Relaxed surfaces of ZnSiCu2Te2S2 (Fmm2)

Miller indices refer to the conventional cell with roughly a = 7.9 Å, b = 7.9 Å, c = 11.3 Å. A slab's termination, or an adsorbate's site, needn't be the most stable one. Unless it was free, the lattice is the bulk crystal's, which may come from another functional.

A (111) slab (12 Cu, 12 S, 6 Si, 12 Te and 6 Zn atoms), relaxed in r2SCAN with the first 22 atoms held:
48
Lattice="6.8205 0 0 2.2996 10.2946 0 0 0 29.3169" pbc="T T F"
Te 5.898 1.066 11.563
Te 3.637 6.213 11.563
Zn 2.353 4.028 12.149
Zn 6.913 9.176 12.149
S 6.927 4.663 12.945
S 4.667 9.811 12.945
Cu 6.117 2.612 13.599
Cu 3.857 7.759 13.599
Te 3.637 2.972 14.149
Te 8.197 8.119 14.149
Si 2.359 0.886 14.662
Si 6.919 6.034 14.662
S 7.114 1.353 15.247
S 4.854 6.501 15.247
Cu 3.857 4.614 16.108
Cu 8.417 9.761 16.108
Te 1.377 5.071 16.582
Te 5.937 10.218 16.582
Zn 6.913 2.886 17.168
Zn 4.652 8.033 17.168
S 4.667 3.521 17.964
S 2.406 8.669 17.964
S 4.46 0.733 8.147
S 2.097 5.692 8.068
Te 3.682 8.929 8.648
Te 5.702 4.128 8.795
Zn 6.571 0.522 8.939
Cu 1.329 3.922 9.198
Cu 6.117 9.222 9.283
Si 2.238 7.011 9.619
Si 4.454 2.208 9.726
S 2.399 2.411 10.402
S 7.061 7.576 10.395
Cu 1.535 0.281 10.818
Cu 6.062 5.523 10.93
Cu 3.864 1.501 18.575
Cu 8.298 6.631 18.657
Te 1.374 1.817 19.123
Te 5.828 7.052 19.322
Si 4.545 4.845 19.737
Si 2.377 9.967 19.654
S 4.905 0.333 20.195
S 2.568 5.404 20.267
Cu 1.066 3.802 20.673
Cu 5.525 9.211 20.702
Zn 6.5 1.666 21.499
Te 5.686 4.075 21.937
Te 3.325 9.546 21.934

A (010) slab (6 Cu, 6 S, 3 Si, 6 Te and 3 Zn atoms), relaxed in r2SCAN:
24
Lattice="6.8767 0 0 -2.1689 6.5257 0 0 0 26.0394" pbc="T T F"
S 5.926 0.406 7.239
Cu 5.682 2.469 7.542
Te 2.522 0.665 8.714
Si 0.069 0.14 9.031
Te 4.927 4.116 9.099
Zn 2.708 2.979 9.732
S 5.975 0.752 10.919
Cu 1.612 6.503 10.865
Cu -0.652 3.031 11.028
S 1.397 4.096 11.262
Zn 0.103 0.058 13.02
Te 2.605 0.825 13.02
Si 2.435 3.344 13.02
Te 4.866 3.971 13.02
S 1.397 4.096 14.777
Cu -0.652 3.031 15.011
S 5.975 0.752 15.12
Cu 1.612 6.503 15.175
Zn 2.708 2.979 16.308
Te 4.927 4.116 16.941
Si 0.069 0.14 17.009
Te 2.522 0.665 17.325
Cu 5.682 2.469 18.497
S 5.926 0.406 18.801

A (111) slab (6 Cu, 6 S, 3 Si, 6 Te and 3 Zn atoms), relaxed in r2SCAN with the first 10 atoms held:
24
Lattice="5.6218 0 0 2.7424 6.2449 0 0 0 28.7307" pbc="T T F"
Te 7.017 5.829 11.563
Zn 2.879 3.774 12.149
S 1.395 1.973 12.945
Cu 2.948 0.406 13.599
Te 4.363 4.525 14.149
Si 5.759 2.516 14.662
S 4.501 0.813 15.247
Cu 2.948 5.387 16.108
Te 1.532 3.3 16.582
Zn 3.016 1.245 17.168
S 6.832 4.32 8.083
Zn 4.549 0.533 8.567
Te 1.61 0.705 8.666
Cu 2.638 2.961 9.114
Si 5.581 4.909 9.676
S 4.407 3.236 10.397
Cu 5.911 1.489 10.868
S 4.314 5.74 17.886
Cu 5.809 4.158 18.61
Te 4.526 2.01 19.169
Si 3.114 6.202 19.708
S 7.386 4.622 20.159
Cu 2.48 2.58 20.573
Te 1.712 0.517 21.684

A (113) slab (8 Cu, 8 S, 4 Si, 8 Te and 4 Zn atoms), relaxed in r2SCAN with the first 12 atoms held:
32
Lattice="5.6218 0 0 2.6055 10.1079 0 0 0 26.0857" pbc="T T F"
Te 1.396 2.844 11.156
Cu 2.811 4.89 11.781
S 7.106 6.769 11.864
Si 2.742 8.537 12.201
Te 4.363 0.428 12.754
Cu 5.69 2.547 13.332
S 4.137 4.231 13.542
Zn 5.622 6.19 13.745
Te 4.138 8.264 14.257
Cu 2.948 0.203 14.882
S 1.621 2.081 14.964
Si 2.879 3.85 15.302
S 1.054 3.4 7.421
Te 6.716 7.696 7.447
Cu 2.687 2.133 8.012
Zn 2.051 5.469 8.126
S 4.397 1.151 8.85
Cu 2.344 9.09 9.044
Si 5.473 3.042 9.178
Te 4.231 5.195 9.626
Cu 6.013 7.193 9.862
S 4.038 8.816 10.466
Zn 2.795 0.672 10.68
Te 7.13 5.882 15.847
Cu 2.966 7.967 16.533
S 6.783 9.54 16.664
Zn 6.026 1.91 16.971
Cu 5.17 5.605 17.327
Te 4.012 3.413 17.499
Si 5.01 9.194 17.723
S 4.266 7.336 18.3
Te 1.375 0.826 19.07

A (001) slab (6 Cu, 6 S, 3 Si, 6 Te and 3 Zn atoms), relaxed in r2SCAN with the first 12 atoms held:
24
Lattice="5.6218 0 0 0.1369 5.6201 0 0 0 30.9907" pbc="T T F"
Cu 2.811 0 12.707
Cu 0.068 2.81 12.707
S 4.137 1.521 13.812
S 1.621 4.099 13.812
Zn 0 0 15.062
Si 2.879 2.81 15.069
Te 1.484 1.448 16.633
Te 4.275 4.172 16.633
Cu 2.811 0 18.284
Cu 0.068 2.81 18.284
S 4.364 1.289 19.389
S 1.395 4.331 19.389
Cu 2.811 0 8.064
S 4.465 1.338 8.193
S 1.293 4.282 8.193
Si 0 0 9.475
Zn 2.879 2.81 9.45
Te 1.397 1.365 11.065
Te 4.362 4.255 11.065
Si 0 0 20.625
Zn 2.879 2.81 20.683
Te 1.154 1.557 22.244
Te 4.604 4.063 22.244
Cu 2.811 0 22.785
